Relaxed surfaces of Zr2AlC (P63/mmc)

Miller indices refer to the conventional cell with roughly a = 3.3 Å, c = 14.6 Å. A slab's termination, or an adsorbate's site, needn't be the most stable one. Unless it was free, the lattice is the bulk crystal's, which may come from another functional.

A (0001) slab (2 Al, 2 C and 4 Zr atoms), relaxed in RPBE with the first 3 atoms held:
8
Lattice="3.3385 0 0 -1.6693 2.8912 0 0 0 27.2823" pbc="T T F"
C 0 0 11.171
Zr 0 1.927 12.44
Al 1.669 0.964 14.842
Al 0 1.927 7.571
Zr 1.669 0.964 9.883
Zr 0 1.927 17.239
C 0 0 18.52
Zr 1.669 0.964 19.766

A (0001) slab with O added as an adsorbate (6 Al, 6 C, 1 O and 12 Zr atoms), relaxed in RPBE with the first 15 atoms held:
25
Lattice="0 5.7825 0 -5.0078 2.8912 0 0 0 27.2823" pbc="T T F"
Al -3.339 1.927 6.321
Al 0 1.927 6.321
Al -1.669 4.819 6.321
Zr -1.669 0.964 8.633
Zr -3.339 3.855 8.633
Zr 0 3.855 8.633
C 0 0 9.921
C -1.669 2.891 9.921
C -3.339 5.782 9.921
Zr -3.339 1.927 11.19
Zr 0 1.927 11.19
Zr -1.669 4.819 11.19
Al -1.669 0.964 13.592
Al -3.339 3.855 13.592
Al 0 3.855 13.592
Zr -3.339 1.928 15.92
Zr 0 1.928 15.999
Zr -1.67 4.819 15.999
C -4.985 2.878 17.263
C -1.692 2.879 17.263
C -3.339 5.809 17.263
Zr -1.776 1.025 18.558
Zr -3.339 3.733 18.558
Zr -4.903 6.808 18.558
O -3.339 1.928 19.699

A (10-10) slab (6 Al, 6 C and 12 Zr atoms), relaxed in RPBE:
24
Lattice="3.3385 0 0 0 14.6847 0 0 0 24.6374" pbc="T T F"
Zr 0 1.295 8.644
Zr 0 6.048 8.644
Al 1.669 3.671 8.652
C 1.669 7.391 9.377
C 1.669 14.636 9.377
Zr 0 8.598 10.415
Zr 0 13.429 10.415
Al 0 3.671 10.84
Zr 1.669 1.275 11.364
Zr 1.669 6.068 11.364
Al 1.669 11.014 11.409
C 0 0 12.319
C 0 7.342 12.319
Al 1.669 3.671 13.228
Zr 1.669 8.617 13.274
Zr 1.669 13.41 13.274
Al 0 11.014 13.797
Zr 0 1.256 14.223
Zr 0 6.087 14.223
C 1.669 0.049 15.261
C 1.669 7.293 15.261
Zr 0 8.637 15.994
Al 1.669 11.014 15.986
Zr 0 13.39 15.994

A (10-10) slab with O added as an adsorbate (12 Al, 12 C, 1 O and 24 Zr atoms), relaxed in RPBE with the first 32 atoms held:
49
Lattice="6.677 0 0 0 14.6847 0 0 0 24.6374" pbc="T T F"
Zr 0 1.295 7.394
Zr 3.339 1.295 7.394
Al 1.669 3.671 7.402
Al 5.008 3.671 7.402
Zr 0 6.048 7.394
Zr 3.339 6.048 7.394
C 1.669 7.391 8.127
C 5.008 7.391 8.127
C 1.669 14.636 8.127
C 5.008 14.636 8.127
Zr 0 8.598 9.165
Zr 3.339 8.598 9.165
Zr 0 13.429 9.165
Zr 3.339 13.429 9.165
Al 0 3.671 9.59
Al 3.339 3.671 9.59
Zr 1.669 1.275 10.114
Zr 5.008 1.275 10.114
Zr 1.669 6.068 10.114
Zr 5.008 6.068 10.114
Al 1.669 11.014 10.159
Al 5.008 11.014 10.159
C 0 0 11.069
C 3.339 0 11.069
C 0 7.342 11.069
C 3.339 7.342 11.069
Al 1.669 3.671 11.978
Al 5.008 3.671 11.978
Zr 1.669 8.617 12.024
Zr 5.008 8.617 12.024
Zr 1.669 13.41 12.024
Zr 5.008 13.41 12.024
Al 0.158 11.011 12.806
Al 3.18 11.011 12.805
Zr 3.343 1.25 12.974
Zr 6.673 1.25 12.974
Zr 3.353 6.1 12.981
Zr 6.663 6.1 12.981
C 1.669 7.304 13.927
C 1.669 0.025 13.979
C 5.008 0.059 14.025
C 5.008 7.284 14.03
Zr 0.077 8.652 14.805
Zr 3.262 8.651 14.806
Al 5.007 11.02 14.825
Zr 0.013 13.399 14.764
Zr 3.325 13.399 14.764
Al 1.671 11.149 15.538
O 1.669 9.397 16.075

A (10-10) slab (12 Al, 12 C and 24 Zr atoms), relaxed in RPBE with the first 32 atoms held:
48
Lattice="6.677 0 0 0 14.6847 0 0 0 24.6374" pbc="T T F"
Zr 0 1.295 7.394
Zr 3.339 1.295 7.394
Al 1.669 3.671 7.402
Al 5.008 3.671 7.402
Zr 0 6.048 7.394
Zr 3.339 6.048 7.394
C 1.669 7.391 8.127
C 5.008 7.391 8.127
C 1.669 14.636 8.127
C 5.008 14.636 8.127
Zr 0 8.598 9.165
Zr 3.339 8.598 9.165
Zr 0 13.429 9.165
Zr 3.339 13.429 9.165
Al 0 3.671 9.59
Al 3.339 3.671 9.59
Zr 1.669 1.275 10.114
Zr 5.008 1.275 10.114
Zr 1.669 6.068 10.114
Zr 5.008 6.068 10.114
Al 1.669 11.014 10.159
Al 5.008 11.014 10.159
C 0 0 11.069
C 3.339 0 11.069
C 0 7.342 11.069
C 3.339 7.342 11.069
Al 1.669 3.671 11.978
Al 5.008 3.671 11.978
Zr 1.669 8.617 12.024
Zr 5.008 8.617 12.024
Zr 1.669 13.41 12.024
Zr 5.008 13.41 12.024
Al 0 11.013 12.567
Al 3.339 11.013 12.567
Zr 0 1.257 12.973
Zr 3.339 1.257 12.973
Zr 0 6.086 12.973
Zr 3.339 6.086 12.973
C 1.669 0.046 14.008
C 5.008 0.046 14.009
C 1.669 7.297 14.008
C 5.008 7.297 14.009
Zr 0 8.64 14.744
Zr 3.338 8.64 14.744
Zr 0 13.388 14.745
Zr 3.338 13.388 14.744
Al 1.669 11.014 14.772
Al 5.008 11.014 14.771
